Relaxed point defects in Al4Zn4Ag3LiMg4O16 (P1)

Each is one defect in a periodic cell, named by the atoms that it adds and removes. Nearby atoms may have rearranged, and its site needn't be the most stable one. Unless it was free, the lattice is the bulk crystal's, which may come from another functional.

O in place of one Zn atom (Ag6Al8Li2Mg8O33Zn7, charge -4), loosely relaxed in r2SCAN:
64
Lattice="6.627 -0.3018 7.578 6.6327 7.5982 0.0049 -6.6747 7.5883 0.0044" pbc="T T T"
O 2.795 10.316 0.161
O -0.882 2.41 0.308
O -4.001 10.224 0.291
O -1.051 10.205 0.298
Ag -2.603 6.981 0.486
O 2.067 13.263 0.748
Al 0.807 14.471 0.669
Ag 3.997 6.961 0.766
O -0.63 13.47 0.818
O 2.043 5.786 0.92
Al 0.853 7.088 0.882
Li 0.865 10.082 1.213
Al 4.264 10.166 1.16
Li 0.781 2.372 1.264
Al -2.522 10.115 1.271
O -0.624 6.409 1.439
O 7.539 8.009 2.018
O 1.027 8.359 2.107
O 4.195 4.018 2.171
O -2.538 8.64 2.249
O 4.198 8.736 2.222
O 4.17 11.542 2.266
Mg 5.847 4.949 2.532
Zn 2.449 12.435 2.489
Mg -0.798 4.889 2.57
O 0.735 3.7 2.814
Zn 2.474 4.81 2.785
O 0.771 11.377 2.871
Zn -0.789 7.891 3.004
Mg 2.512 0.366 3.134
Zn 5.903 8.195 3.136
Mg 2.605 8.249 3.189
O 5.59 6.349 3.867
O 2.855 6.492 3.866
O 2.775 13.78 3.907
O -1.098 6.162 4.099
Al 0.826 10.493 4.425
O -0.498 9.299 4.524
O 6.109 9.551 4.509
Al 7.666 10.545 4.472
Ag 4.184 10.67 4.522
Ag 4.405 2.876 4.577
O 2.609 3.886 4.628
O 8.605 9.009 4.611
O 2.228 9.464 4.608
Ag 0.959 5.992 5.044
Al 4.209 6.33 5.008
Al 4.087 13.726 5.086
Ag 7.357 6.076 5.381
O 7.621 3.939 5.788
O 4.248 7.889 5.881
O 10.841 7.57 6.109
O 7.249 11.38 6.066
O 3.981 12.33 6.175
Mg 5.891 1.001 6.343
O 4.185 5.201 6.295
Mg 5.927 8.784 6.297
Zn 2.506 8.618 6.382
Zn 9.181 8.617 6.386
Mg 2.562 4.171 6.685
O 0.859 7.563 6.787
O 7.454 7.71 6.958
Mg 8.988 4.137 7.097
Zn 5.677 11.746 7.056

O in place of one Zn atom (Ag6Al8Li2Mg8O33Zn7, charge +1, atomic moments summing to 0.9 μB), loosely relaxed in r2SCAN:
64
Lattice="6.627 -0.3018 7.578 6.6327 7.5982 0.0049 -6.6747 7.5883 0.0044" pbc="T T T"
O -1.091 2.667 0.185
O 2.432 10.115 0.332
O -3.994 10.285 0.272
O -1.09 10.299 0.278
Ag 4.139 7.108 0.374
O -0.534 5.908 0.675
Ag -2.652 6.916 0.673
O 2.061 13.274 0.718
Al 0.765 14.475 0.691
O 2.216 5.834 0.828
Al 0.869 6.939 0.837
O -0.655 13.424 0.813
Al 4.124 10.048 1.217
Li 0.845 2.381 1.274
Al -2.548 10.138 1.291
Li 0.611 9.994 1.421
O 7.448 8.035 2.034
O 4.025 11.524 2.142
O 0.831 8.094 2.157
O -2.521 8.627 2.22
O 4.106 8.618 2.215
Mg -0.896 4.888 2.338
O 4.127 3.866 2.467
Mg 5.785 4.902 2.54
Zn 2.36 12.494 2.522
Zn 2.432 4.863 2.585
O 0.709 3.843 2.802
O 0.751 11.395 2.909
Mg 2.449 0.49 3.12
Zn 5.796 8.05 3.12
Zn -0.855 8.063 3.176
Mg 2.491 8.092 3.23
O -1.182 6.202 3.737
O 2.742 6.283 3.939
O 5.542 6.255 3.946
O 2.681 13.884 3.888
O 2.16 1.97 4.326
Al 7.379 10.559 4.349
Ag 4.137 10.659 4.403
O 6.056 9.407 4.531
Al 0.845 10.561 4.465
Ag 4.106 2.453 4.562
O 2.198 9.445 4.623
O -0.533 9.473 4.592
Al 4.125 13.78 4.913
Al 4.134 6.137 5.017
Ag 0.705 6.186 5.043
Ag 7.468 6.307 5.165
O 7.354 11.528 5.835
O 7.482 4.02 5.888
O 11.022 7.637 5.873
O 4.072 4.621 5.961
O 4.065 12.35 5.984
O 4.194 7.581 6.071
Mg 5.749 8.761 6.335
Mg 5.944 1.045 6.359
Zn 2.522 8.607 6.408
Mg 2.378 4.074 6.845
O 0.858 7.619 6.848
Zn 5.777 4.181 6.877
Zn 5.741 11.79 6.943
Mg 9.11 4.177 6.989
O 7.535 7.907 7.045
O 8.9 8.526 7.057

O in place of one Zn atom (Ag6Al8Li2Mg8O33Zn7, charge -1, atomic moments summing to 0.9 μB), loosely relaxed in r2SCAN:
64
Lattice="6.627 -0.3018 7.578 6.6327 7.5982 0.0049 -6.6747 7.5883 0.0044" pbc="T T T"
O -1.077 10.221 0.233
O 2.746 10.296 0.22
O -0.912 2.474 0.332
O -4.017 10.252 0.263
Ag -2.513 6.898 0.544
Ag 4.073 6.977 0.689
Al 0.772 14.525 0.732
O 2.081 5.791 0.829
Al 0.871 7.072 0.773
O -0.582 13.403 0.821
O 2.145 13.422 0.843
Li 0.775 2.356 1.227
Al -2.54 10.084 1.211
Li 0.857 10.056 1.219
Al 4.237 10.154 1.202
O -0.62 6.322 1.254
O 0.971 8.305 2.039
O 7.475 8.045 2.1
O -2.548 8.513 2.093
O 4.177 8.699 2.23
O 4.162 3.871 2.319
O 4.154 11.547 2.302
Mg -0.786 4.877 2.52
Mg 5.833 4.897 2.526
Zn 2.479 4.923 2.615
Zn 2.437 12.449 2.583
O 0.776 11.359 2.835
O 0.846 3.808 2.95
Zn -0.747 7.882 2.996
Mg 2.549 8.231 3.139
Mg 2.483 0.433 3.155
Zn 5.796 8.057 3.158
O 2.733 6.469 3.826
O 5.467 6.224 3.928
O 2.726 13.858 3.947
O -1.121 6.185 3.994
Ag 4.383 2.806 4.432
Al 0.833 10.472 4.381
O -0.506 9.27 4.48
Al 7.516 10.501 4.478
Ag 4.212 10.638 4.511
O 2.266 1.787 4.554
O 6.14 9.395 4.567
O 2.242 9.451 4.574
O 3.316 4.359 5.048
Al 4.043 6.124 5.013
Ag 0.881 6.083 5.095
Al 4.104 13.766 5.053
Ag 7.357 6.046 5.27
O 7.561 3.92 5.747
O 4.12 7.684 6
O 7.387 11.454 5.975
O 10.835 7.63 6.062
O 4.04 12.339 6.115
Mg 5.811 8.642 6.328
Zn 2.438 8.651 6.35
Mg 5.883 1.059 6.365
Zn 9.167 8.633 6.389
O 4.166 5.255 6.662
O 0.825 7.602 6.844
O 7.467 7.698 6.849
Mg 2.489 4.158 6.934
Mg 8.997 4.14 6.989
Zn 5.735 11.741 6.977

O in place of one Zn atom (Ag6Al8Li2Mg8O33Zn7, charge -3, atomic moments summing to 0.9 μB), loosely relaxed in r2SCAN:
64
Lattice="6.627 -0.3018 7.578 6.6327 7.5982 0.0049 -6.6747 7.5883 0.0044" pbc="T T T"
O 2.78 10.316 0.178
O -0.891 2.43 0.311
O -4.003 10.24 0.285
O -1.066 10.204 0.3
Ag -2.525 6.834 0.452
Ag 4.031 6.981 0.745
O 2.114 13.331 0.744
Al 0.792 14.489 0.673
O -0.612 13.443 0.826
O 2.08 5.791 0.921
Al 0.868 7.075 0.859
Li 0.843 10.075 1.219
Al 4.258 10.17 1.17
Li 0.774 2.382 1.27
Al -2.533 10.086 1.269
O -0.611 6.352 1.357
O 7.525 8.016 2.027
O 0.987 8.338 2.101
O -2.544 8.546 2.15
O 4.193 8.738 2.231
O 4.192 3.934 2.265
O 4.166 11.55 2.276
Mg 5.84 4.924 2.534
Zn 2.444 12.437 2.501
Mg -0.79 4.886 2.563
O 0.751 3.711 2.845
Zn 2.471 4.837 2.758
O 0.782 11.38 2.855
Zn -0.799 7.919 3.005
Mg 2.51 0.375 3.12
Zn 5.885 8.166 3.131
Mg 2.579 8.26 3.168
O 5.565 6.318 3.883
O 2.84 6.516 3.865
O 2.77 13.797 3.903
O -1.095 6.193 4.059
Al 0.823 10.511 4.418
O -0.544 9.358 4.516
O 6.16 9.481 4.535
Ag 4.237 10.638 4.521
Al 7.675 10.552 4.488
Ag 4.363 2.971 4.644
O 8.751 9.112 4.586
O 2.227 9.474 4.597
O 2.592 4.018 4.69
Al 4.179 6.307 4.997
Ag 0.941 5.994 5.063
Al 4.097 13.739 5.068
Ag 7.404 6.098 5.324
O 7.602 3.955 5.782
O 4.219 7.804 5.984
O 10.852 7.577 6.102
O 7.236 11.367 6.075
O 3.987 12.33 6.144
Mg 5.889 1.028 6.339
O 4.2 5.143 6.324
Mg 5.912 8.754 6.323
Zn 9.189 8.612 6.391
Zn 2.479 8.655 6.367
Mg 2.495 4.157 6.746
O 0.85 7.574 6.786
O 7.471 7.705 6.939
Zn 5.654 11.735 7.049
Mg 8.986 4.148 7.072

O in place of one Al atom (Ag6Al7Li2Mg8O33Zn8, charge +1, atomic moments summing to 1.8 μB), loosely relaxed in r2SCAN:
64
Lattice="6.627 -0.3018 7.578 6.6327 7.5982 0.0049 -6.6747 7.5883 0.0044" pbc="T T T"
O -1.033 2.669 0.239
O 2.671 10.259 0.221
O -0.675 10.429 0.163
O 2.649 2.841 0.325
Ag -2.519 6.676 0.591
Al 0.827 6.986 0.721
Ag 4.145 7.019 0.674
O -0.568 13.443 0.741
Al 0.776 14.571 0.731
O -0.517 5.836 0.817
O 2.167 5.858 0.803
O 2.116 13.415 0.807
Al 4.124 10.149 1.235
O -2.849 10.327 1.197
Li 0.697 2.355 1.323
Li 0.861 9.97 1.27
O 3.947 3.899 2.063
O -2.511 8.085 2.128
O 0.84 8.103 2.085
O 7.448 8.091 2.099
Mg 5.832 4.749 2.323
O 4.121 8.702 2.259
O 4.105 11.571 2.279
Mg -0.844 4.903 2.538
Zn 2.264 4.933 2.54
Zn 2.396 12.47 2.597
O 0.743 3.746 2.856
O 0.784 11.356 2.905
Mg 2.488 0.441 3.136
Zn -0.855 8.082 3.11
Zn 5.781 8.03 3.161
Mg 2.477 8.1 3.172
O 5.434 6.119 3.766
O -1.107 6.242 3.933
O 2.718 6.267 3.901
O 2.668 13.848 3.974
Al 0.798 10.486 4.449
Al 7.456 10.466 4.403
O 2.244 1.826 4.513
Ag 4.138 3.049 4.499
O -0.622 9.437 4.544
Ag 4.155 10.59 4.483
O 2.172 9.396 4.613
O 6.095 9.368 4.586
Al 4.13 6.181 4.968
Al 4.112 13.805 4.991
Ag 7.313 6.186 5.067
Ag 0.788 6.229 5.168
O 7.489 11.573 5.791
O 7.491 3.907 5.909
O 4.178 7.62 6.024
O 10.805 7.636 6.044
O 4.1 12.351 6.009
O 4.113 4.808 6.121
Mg 5.818 1.063 6.338
Zn 9.116 8.614 6.345
Zn 2.522 8.592 6.369
Mg 5.81 8.68 6.403
O 7.443 7.646 6.831
Zn 5.806 11.82 6.844
Mg 9.12 4.306 6.929
O 0.83 7.753 6.906
Mg 2.407 4.126 6.975
Zn 5.851 4.142 6.965

O in place of one Al atom (Ag6Al7Li2Mg8O33Zn8, charge +3), loosely relaxed in r2SCAN:
64
Lattice="6.627 -0.3018 7.578 6.6327 7.5982 0.0049 -6.6747 7.5883 0.0044" pbc="T T T"
O -3.948 10.163 0.22
O -1.063 10.2 0.243
O -1.005 2.633 0.317
O 2.605 10.25 0.289
Al 0.786 6.92 0.635
Ag 4.106 6.901 0.638
O -4.424 5.833 0.702
O -0.625 5.835 0.684
O 2.127 5.791 0.743
Al 0.793 14.501 0.728
Ag -2.515 6.967 0.759
O -0.561 13.397 0.878
Li 0.815 2.378 1.247
Li 0.773 10.002 1.226
Al 4.106 10.149 1.234
Al -2.512 10.181 1.255
O 0.774 8.103 1.968
O 7.457 8.041 2.101
O 4.095 8.655 2.195
O 4.121 4.02 2.275
O 4.105 11.541 2.316
Mg -0.82 4.874 2.432
Zn 2.41 4.896 2.506
Zn 2.407 12.482 2.489
Mg 5.761 4.97 2.596
O -2.548 8.889 2.551
O 0.791 3.791 2.849
O 0.728 11.497 2.962
Zn -0.755 8.047 3.138
Mg 2.428 8.127 3.067
Zn 5.788 8.34 3.053
Mg 2.403 0.491 3.226
O 2.421 6.315 3.79
O -1.115 6.255 3.863
O 2.748 13.879 3.892
O 5.444 6.531 4.152
Ag 4.142 2.598 4.317
Al 0.814 10.552 4.449
Al 7.423 10.633 4.443
O 2.13 9.386 4.55
Ag 4.073 10.616 4.478
O -0.582 9.456 4.6
O 6.088 9.503 4.578
O 8.811 9.518 4.617
Ag 7.497 6.106 5.025
Ag 0.791 6.293 5.043
O 4.263 6.463 4.959
Al 4.128 13.767 4.997
O 4.163 3.933 5.793
O 7.5 3.946 5.904
O 4.214 7.533 5.91
O 7.412 11.642 5.886
O 10.789 7.636 6.01
O 4.116 12.325 6.041
Zn 2.35 8.608 6.329
Mg 5.888 8.678 6.313
Mg 5.784 1.052 6.417
Zn 9.124 8.599 6.449
O 7.45 7.605 6.746
Mg 2.469 4.082 6.887
Zn 5.791 4.071 6.89
O 0.73 7.62 6.858
Mg 9.137 4.114 6.978
Zn 5.791 11.757 7.002

O in place of one Al atom (Ag6Al7Li2Mg8O33Zn8, charge -1), loosely relaxed in r2SCAN:
64
Lattice="6.627 -0.3018 7.578 6.6327 7.5982 0.0049 -6.6747 7.5883 0.0044" pbc="T T T"
O -1.034 2.694 0.25
O 2.416 2.83 0.214
O 2.704 10.266 0.208
O -0.644 10.523 0.268
Ag -2.526 7.391 0.592
Al 0.775 6.968 0.725
Ag 4.174 6.975 0.73
O -0.576 13.402 0.717
O -0.57 5.84 0.794
O 2.151 5.881 0.796
O 2.152 13.404 0.793
Al 0.783 14.509 0.76
Li 0.946 9.894 1.181
Al 4.133 10.161 1.245
Li 0.723 2.358 1.291
O 3.339 2.576 1.416
Mg -0.842 11.81 1.862
O 3.809 3.849 1.993
O 0.873 8.071 2.106
O 7.439 8.072 2.106
O 4.129 8.715 2.263
O 4.081 11.555 2.31
Mg -0.886 4.922 2.489
Zn 2.24 4.954 2.549
O -2.472 8.233 2.519
Zn 2.365 12.5 2.548
O 0.708 3.756 2.852
O 0.813 11.268 2.864
Mg 2.459 0.444 3.184
Zn 5.788 8.007 3.197
Zn -0.76 8.057 3.216
Mg 2.502 8.113 3.192
O 5.437 6.141 3.74
O 2.718 6.287 3.895
O -1.099 6.168 3.967
O 2.627 13.817 3.999
Ag 4.148 2.987 4.32
Al 7.446 10.487 4.406
Al 0.815 10.505 4.46
Ag 4.147 10.607 4.497
O -0.563 9.433 4.639
O 2.184 9.396 4.641
O 6.074 9.398 4.628
O 8.818 9.407 4.559
Al 4.152 6.14 4.936
Al 4.094 13.803 4.981
Ag 7.25 6.226 5.07
Ag 0.804 6.288 5.169
O 7.562 11.619 5.75
O 7.493 3.973 5.88
O 4.128 4.701 5.975
O 4.187 7.604 5.989
O 4.093 12.358 6.018
O 10.794 7.623 6.056
Zn 9.108 8.613 6.349
Mg 5.8 1.058 6.387
Zn 2.49 8.59 6.417
Mg 5.797 8.786 6.504
Zn 5.862 11.819 6.748
Zn 5.816 4.198 6.942
Mg 9.114 4.311 6.944
O 0.786 7.708 6.936
O 7.42 7.686 6.872
Mg 2.473 4.163 6.961

O in place of one Al atom (Ag6Al7Li2Mg8O33Zn8, charge -3, atomic moments summing to 1.8 μB), loosely relaxed in r2SCAN:
64
Lattice="6.627 -0.3018 7.578 6.6327 7.5982 0.0049 -6.6747 7.5883 0.0044" pbc="T T T"
O 2.472 2.863 0.269
O -0.864 10.468 0.288
O 2.591 10.278 0.447
O -0.972 2.688 0.46
O 2.223 5.882 0.634
Ag -2.502 6.911 0.555
O -0.63 13.463 0.603
Al 0.877 6.997 0.701
Ag 4.138 7.112 0.732
Al 0.711 14.587 0.665
O 2.04 13.424 0.784
O -0.447 5.861 0.872
Al -2.544 9.966 0.858
Li 0.783 2.442 1.273
Li 0.85 10.027 1.282
Al 4.124 10.213 1.342
O 0.826 8.175 2.018
O 7.488 8.164 1.984
O 4.129 3.785 2.084
O -2.539 8.582 2.078
Mg 5.846 4.763 2.208
Zn 2.441 4.814 2.347
O 4.114 8.759 2.344
O 4.109 11.654 2.357
Mg -0.779 4.926 2.534
Zn 2.352 12.544 2.544
O 0.77 3.743 2.845
O 0.8 11.339 2.826
Mg 2.479 0.467 3.063
Zn 5.807 8.022 3.134
Zn -0.847 8.052 3.069
Mg 2.463 8.068 3.167
O 5.759 6.171 3.468
O 2.516 6.224 3.584
O -1.131 6.286 3.904
O 2.681 13.912 3.918
Ag 4.119 3.176 4.083
O -0.619 9.421 4.447
Al 0.752 10.512 4.373
Al 7.475 10.49 4.379
O 2.207 1.794 4.45
Ag 4.134 10.567 4.485
O 2.132 9.427 4.566
O 6.094 9.405 4.581
Al 4.094 13.81 4.968
Ag 1.158 6.387 5.174
Ag 7.002 6.355 5.157
O 7.372 3.937 5.817
O 7.549 11.514 5.819
O 4.131 2.843 6.043
O 4.071 12.328 5.957
O 10.772 7.597 6.058
Mg 5.591 1.307 6.317
Zn 2.248 8.732 6.406
Mg 5.909 8.78 6.417
Zn 9.231 8.81 6.354
O 4.153 5.271 6.583
O 0.578 7.748 6.816
O 7.517 7.722 6.833
Zn 5.853 11.829 6.771
Mg 2.602 4.117 6.92
Zn 5.693 4.156 6.916
Mg 9.026 4.228 6.85
O 4.087 8.456 6.904

O in place of one Al atom (Ag6Al7Li2Mg8O33Zn8, charge -5), loosely relaxed in r2SCAN:
64
Lattice="6.627 -0.3018 7.578 6.6327 7.5982 0.0049 -6.6747 7.5883 0.0044" pbc="T T T"
O 2.435 2.881 0.312
O -0.804 10.521 0.353
O -0.954 2.621 0.499
O 2.577 10.239 0.485
O 2.266 5.904 0.615
O -0.714 13.508 0.575
Ag -2.537 6.97 0.677
Al 0.879 6.97 0.689
Ag 4.108 7.196 0.715
Al 0.694 14.55 0.668
O -0.359 5.759 0.832
O 1.89 13.274 0.785
Al -2.537 10.02 0.859
Li 0.775 2.427 1.28
Li 0.868 10.021 1.311
Al 4.133 10.191 1.331
O 4.131 3.866 2.029
O 7.507 8.14 1.974
O 0.806 8.162 1.999
O -2.542 8.666 2.111
Mg 5.887 4.733 2.158
Zn 2.427 4.809 2.338
O 4.107 8.758 2.377
O 4.115 11.622 2.358
Mg -0.776 4.896 2.485
Zn 2.362 12.519 2.524
O 0.769 3.717 2.858
O 0.812 11.295 2.852
Mg 2.496 0.46 3.059
Zn -0.87 8.042 3.073
Zn 5.82 8.027 3.135
Mg 2.431 8.104 3.164
O 5.842 6.166 3.405
O 2.467 6.26 3.528
O -1.131 6.238 3.876
O 2.697 13.887 3.898
Ag 4.117 3.36 4.072
Al 7.481 10.45 4.383
Al 0.747 10.471 4.399
O -0.516 9.292 4.488
O 8.743 9.271 4.478
Ag 4.144 10.587 4.492
O 2.171 9.439 4.591
O 6.066 9.403 4.583
Al 4.103 13.787 4.953
Ag 1.227 6.374 5.206
Ag 6.964 6.374 5.172
O 7.346 3.925 5.819
O 7.546 11.48 5.819
O 10.802 7.569 6.033
O 4.055 12.324 5.967
O 4.117 2.809 6.067
Mg 5.576 1.339 6.316
Zn 9.301 8.862 6.323
Zn 2.273 8.713 6.441
Mg 5.949 8.832 6.453
O 4.076 5.388 6.566
Zn 5.573 4.235 6.808
O 0.607 7.724 6.828
O 7.511 7.711 6.836
Zn 5.864 11.849 6.77
Mg 2.664 4.101 6.903
Mg 8.992 4.222 6.859
O 4.121 8.639 6.88

O in place of one Al atom (Ag6Al7Li2Mg8O33Zn8, charge +2, atomic moments summing to 0.9 μB), loosely relaxed in r2SCAN:
64
Lattice="6.627 -0.3018 7.578 6.6327 7.5982 0.0049 -6.6747 7.5883 0.0044" pbc="T T T"
O -1.04 2.655 0.231
O 2.659 10.252 0.221
O -0.682 10.449 0.169
O 2.694 2.836 0.372
Ag -2.526 6.513 0.537
Ag 4.144 6.915 0.675
Al 0.819 7.022 0.712
O -0.523 13.457 0.748
Al 0.785 14.623 0.726
O -0.54 5.867 0.809
O 2.129 5.864 0.804
O 2.135 13.46 0.802
Al 4.118 10.125 1.228
O -2.819 10.333 1.249
Li 0.692 2.363 1.332
Li 0.865 9.975 1.291
O -2.51 7.94 1.934
O 3.969 3.928 2.08
O 0.821 8.115 2.087
O 7.451 8.114 2.104
O 4.117 8.65 2.222
O 4.105 11.56 2.266
Mg 5.85 4.778 2.351
Mg -0.846 4.898 2.56
Zn 2.267 4.937 2.553
Zn 2.407 12.462 2.629
O 0.743 3.756 2.85
O 0.794 11.366 2.898
Mg 2.525 0.447 3.08
Zn -0.904 8.07 3.059
Zn 5.781 8.032 3.164
Mg 2.469 8.089 3.17
O 5.432 6.114 3.807
O -1.119 6.26 3.932
O 2.72 6.258 3.928
O 2.682 13.871 3.962
Al 0.789 10.474 4.43
Al 7.466 10.459 4.384
O 2.281 1.842 4.48
O -0.661 9.445 4.497
Ag 4.149 10.585 4.489
Ag 4.141 3.091 4.561
O 2.166 9.393 4.601
O 6.098 9.373 4.579
Al 4.127 6.217 4.999
Al 4.108 13.811 5.002
Ag 7.344 6.193 5.065
Ag 0.776 6.226 5.169
O 7.475 11.557 5.788
O 7.494 3.887 5.9
O 4.175 7.649 6.045
O 4.091 12.359 6.025
O 10.799 7.625 6.076
Mg 5.815 1.061 6.313
O 4.106 4.898 6.272
Zn 9.116 8.617 6.325
Zn 2.524 8.615 6.368
Mg 5.803 8.696 6.396
O 7.436 7.668 6.821
Zn 5.801 11.837 6.836
Mg 9.114 4.286 6.94
O 0.832 7.777 6.891
Mg 2.355 4.105 6.996
Zn 5.897 4.099 6.978

O in place of one Al atom (Ag6Al7Li2Mg8O33Zn8, charge -2, atomic moments summing to 0.9 μB), loosely relaxed in r2SCAN:
64
Lattice="6.627 -0.3018 7.578 6.6327 7.5982 0.0049 -6.6747 7.5883 0.0044" pbc="T T T"
O 2.488 2.826 0.231
O -0.887 10.415 0.236
O -0.973 2.695 0.439
O 2.597 10.28 0.401
Ag -2.494 6.903 0.572
O -0.59 13.438 0.622
O 2.184 5.855 0.654
Al 0.871 7.005 0.711
Ag 4.141 7.055 0.718
Al 0.714 14.603 0.668
Al -2.545 9.941 0.835
O 2.092 13.485 0.806
O -0.497 5.909 0.902
Li 0.785 2.441 1.269
Li 0.844 10.023 1.263
Al 4.12 10.212 1.323
O 0.837 8.182 2.026
O 7.481 8.172 1.993
O -2.537 8.504 2.026
O 4.129 3.751 2.057
Mg 5.829 4.777 2.236
O 4.111 8.75 2.306
O 4.102 11.654 2.342
Zn 2.451 4.815 2.368
Mg -0.786 4.923 2.559
Zn 2.353 12.542 2.566
O 0.775 3.749 2.842
O 0.793 11.352 2.819
Mg 2.462 0.471 3.08
Zn 5.793 8.033 3.123
Zn -0.82 8.053 3.089
Mg 2.483 8.061 3.164
O 5.706 6.183 3.496
O 2.557 6.217 3.614
O -1.137 6.297 3.918
O 2.679 13.92 3.934
Ag 4.124 3.173 4.051
Al 0.76 10.519 4.367
Al 7.473 10.501 4.383
O 2.22 1.812 4.469
O -0.626 9.439 4.451
Ag 4.136 10.588 4.482
O 2.142 9.434 4.551
O 6.089 9.414 4.572
Al 4.091 13.834 4.99
Ag 7.058 6.331 5.113
Ag 1.122 6.38 5.141
O 7.392 3.944 5.815
O 7.543 11.535 5.817
O 4.162 3.053 6.019
O 4.076 12.35 5.975
O 10.759 7.646 6.061
Mg 5.606 1.311 6.317
Zn 2.234 8.717 6.375
Mg 5.889 8.732 6.379
Zn 9.178 8.788 6.361
O 4.173 5.266 6.746
O 0.569 7.742 6.81
O 7.5 7.702 6.83
Zn 5.846 11.81 6.781
Mg 2.571 4.129 6.927
Zn 5.757 4.144 6.935
Mg 9.042 4.22 6.857
O 4.067 8.343 6.905

O in place of one Al atom (Ag6Al7Li2Mg8O33Zn8, charge -4, atomic moments summing to 0.9 μB), loosely relaxed in r2SCAN:
64
Lattice="6.627 -0.3018 7.578 6.6327 7.5982 0.0049 -6.6747 7.5883 0.0044" pbc="T T T"
O 2.466 2.85 0.261
O -0.856 10.466 0.291
O -0.946 2.678 0.478
O 2.565 10.261 0.475
O 2.204 5.873 0.645
Ag -2.509 6.918 0.57
O -0.624 13.458 0.607
Al 0.859 6.988 0.704
Ag 4.127 7.091 0.735
Al 0.721 14.575 0.671
O 2.043 13.403 0.784
O -0.462 5.849 0.867
Al -2.545 9.972 0.86
Li 0.792 2.435 1.276
Li 0.841 10.018 1.291
Al 4.128 10.208 1.315
O 4.129 3.827 2.023
O 0.81 8.173 2.013
O 7.507 8.162 1.977
O -2.542 8.588 2.081
Mg 5.85 4.755 2.217
O 4.12 8.759 2.327
O 4.11 11.651 2.329
Zn 2.447 4.815 2.38
Mg -0.776 4.909 2.522
Zn 2.347 12.522 2.542
O 0.798 11.318 2.836
O 0.775 3.734 2.857
Mg 2.487 0.458 3.076
Zn -0.86 8.051 3.09
Mg 2.453 8.11 3.149
Zn 5.82 8.055 3.127
O 5.812 6.202 3.434
O 2.507 6.273 3.559
O -1.132 6.257 3.904
O 2.698 13.888 3.909
Ag 4.107 3.319 4.061
Al 0.752 10.489 4.389
Al 7.477 10.467 4.389
O -0.522 9.319 4.492
O 8.737 9.282 4.49
Ag 4.138 10.625 4.469
O 6.045 9.435 4.582
O 2.183 9.459 4.568
Al 4.098 13.803 4.976
Ag 1.188 6.396 5.181
Ag 6.974 6.374 5.173
O 7.368 3.938 5.816
O 7.55 11.507 5.821
O 4.066 12.335 5.985
O 4.112 2.852 6.069
O 10.779 7.581 6.071
Mg 5.572 1.328 6.311
Zn 9.261 8.85 6.337
Zn 2.253 8.722 6.398
Mg 5.912 8.786 6.417
O 4.141 5.341 6.551
O 0.589 7.733 6.826
O 7.502 7.711 6.842
Zn 5.861 11.828 6.775
Mg 2.647 4.092 6.891
Zn 5.634 4.139 6.861
Mg 9.011 4.223 6.863
O 4.093 8.462 6.908

Li in place of one O atom (Ag6Al8Li3Mg8O31Zn8, charge +1), relaxed in r2SCAN:
64
Lattice="6.627 -0.3018 7.578 6.6327 7.5982 0.0049 -6.6747 7.5883 0.0044" pbc="T T T"
O -1.038 2.652 0.186
O -1.074 10.247 0.196
O 2.615 10.229 0.239
O -3.964 10.263 0.197
Ag -2.606 7.516 0.447
O -4.345 5.758 0.7
O -0.699 5.78 0.718
O 2.082 5.779 0.739
Al 0.713 6.89 0.661
Ag 4.138 6.875 0.656
O -0.473 13.367 0.735
Al 0.882 14.495 0.669
Li -2.512 5.258 0.843
Li 0.862 2.346 1.174
Li 0.744 9.894 1.214
Al 4.126 10.121 1.175
Al -2.52 10.169 1.24
O 0.741 8.028 2.026
O 7.562 8.053 2.021
O -2.541 8.692 2.237
O 4.115 8.675 2.171
O 4.132 11.59 2.194
O 4.16 3.939 2.338
Mg 5.859 4.868 2.428
Zn 2.44 4.849 2.466
Mg -0.736 4.867 2.527
Zn 2.355 12.44 2.606
O 0.83 3.73 2.822
O 0.771 11.327 2.842
Mg 2.438 8.083 3.045
Zn 5.836 8.106 3.001
Mg 2.512 0.555 3.201
Zn -0.873 8.116 3.171
O 5.552 6.294 3.726
O 2.737 6.293 3.778
O -1.142 6.256 3.854
O 2.713 13.896 3.865
Al 0.752 10.459 4.393
Ag 4.111 10.544 4.421
Al 7.465 10.477 4.377
O 2.126 9.362 4.489
O 6.101 9.378 4.481
O 2.298 1.925 4.606
O -0.701 9.481 4.573
Al 4.166 6.145 4.791
Ag 4.129 3.518 4.892
Al 4.104 13.766 4.957
Ag 7.396 6.147 5.068
Ag 0.851 6.181 5.051
O 7.52 3.91 5.817
O 7.302 11.532 5.787
O 4.157 7.537 5.89
O 10.783 7.571 6.044
O 4.054 12.298 5.953
Mg 5.797 1.014 6.317
Zn 2.437 8.646 6.281
Mg 5.797 8.65 6.26
Zn 9.108 8.559 6.356
Zn 5.807 4.111 6.749
O 0.8 7.647 6.822
O 7.394 7.641 6.82
Mg 9.099 4.147 6.927
Mg 8.842 11.606 6.91
Zn 5.7 11.745 6.902
